Relaxed point defects in BP (F-43m)

Each is one defect in a periodic cell, named by the atoms that it adds and removes. Nearby atoms may have rearranged, and its site needn't be the most stable one. Unless it was free, the lattice is the bulk crystal's, which may come from another functional.

Ru in place of one B atom (B26P27Ru, charge -3), loosely relaxed in r2SCAN:
54
Lattice="-6.8055 0 6.8055 0 6.8055 6.8055 -6.8055 6.8055 0" pbc="T T T"
B -2.324 2.312 0.022
B -4.57 6.811 2.266
B -6.802 9.047 2.268
P -3.411 3.396 3.399
P -5.686 5.666 3.387
P -7.945 7.928 3.388
B -6.814 6.798 4.548
B -2.316 6.809 4.523
B -6.796 11.291 4.52
B -9.082 4.531 4.551
B -4.552 4.533 4.552
B -9.079 9.06 4.552
B -4.544 9.066 4.552
P -5.681 3.389 5.668
P -7.954 5.66 5.672
P -3.405 5.665 5.668
P -10.225 7.928 5.669
P -5.673 7.936 5.671
P -7.948 10.205 5.666
B -6.815 4.526 6.82
B -9.085 6.797 6.822
B -4.542 6.798 6.821
B -11.359 9.061 6.822
B -6.813 9.069 6.819
B -9.075 11.339 6.821
B -4.503 11.285 6.825
P -7.956 3.382 7.943
P -10.232 5.658 7.939
P -5.677 5.664 7.949
P -12.508 7.918 7.943
P -7.95 7.932 7.949
P -3.398 7.938 7.941
P -10.216 10.2 7.936
P -5.674 10.212 7.944
P -7.928 12.484 7.941
B -9.064 4.553 9.078
B -6.814 6.797 9.105
B -4.564 9.044 9.08
B -9.084 9.069 9.096
B -11.35 11.33 9.095
B -6.829 11.354 9.071
B -9.06 13.589 9.072
P -7.955 5.656 10.234
P -10.235 7.921 10.195
P -5.672 7.938 10.234
P -12.492 10.183 10.198
P -7.941 10.217 10.197
P -10.201 12.478 10.194
B -6.83 9.109 11.325
B -11.312 13.588 11.328
P -8.188 8.182 12.324
P -12.256 12.228 12.33
P -10.217 10.203 12.492
Ru -6.82 6.803 13.264

Ru in place of one B atom (B26P27Ru, charge -2, atomic moments summing to 0.5 μB), loosely relaxed in r2SCAN:
54
Lattice="-6.8055 0 6.8055 0 6.8055 6.8055 -6.8055 6.8055 0" pbc="T T T"
B -2.325 2.332 0.027
B -4.489 4.488 0.015
B -6.817 4.556 2.267
B -9.055 6.794 2.269
B -4.558 6.82 2.264
B -6.791 9.058 2.268
P -3.402 3.405 3.406
P -5.674 5.676 3.391
P -7.934 7.938 3.394
B -6.82 2.32 4.522
B -9.074 4.537 4.55
B -11.301 6.782 4.529
B -6.804 6.806 4.546
B -2.312 6.822 4.524
B -4.534 9.075 4.549
B -6.778 11.298 4.527
B -4.541 4.544 4.553
B -9.068 9.069 4.551
P -5.672 3.403 5.671
P -7.94 5.672 5.673
P -3.399 5.676 5.672
P -10.21 7.935 5.672
P -5.669 7.941 5.673
P -7.933 10.209 5.67
B -6.805 4.538 6.82
B -9.074 6.805 6.822
B -4.534 6.809 6.821
B -11.346 9.072 6.815
B -6.802 9.075 6.821
B -9.07 11.344 6.814
P -7.942 3.398 7.947
P -10.217 5.669 7.943
P -12.486 7.937 7.942
P -3.393 7.945 7.945
P -10.206 10.207 7.933
P -5.666 10.218 7.944
P -7.934 12.477 7.946
P -5.669 5.673 7.953
P -7.938 7.939 7.952
B -9.059 4.554 9.089
B -6.804 6.806 9.106
B -9.075 9.078 9.09
B -4.548 9.06 9.089
B -11.337 11.337 9.089
P -7.936 5.672 10.242
P -10.23 7.93 10.191
P -5.67 7.94 10.241
P -12.481 10.187 10.193
P -7.93 10.233 10.191
P -10.188 12.483 10.193
P -8.194 8.209 12.329
P -12.267 12.258 12.372
P -10.211 10.213 12.492
Ru -6.83 6.844 13.285
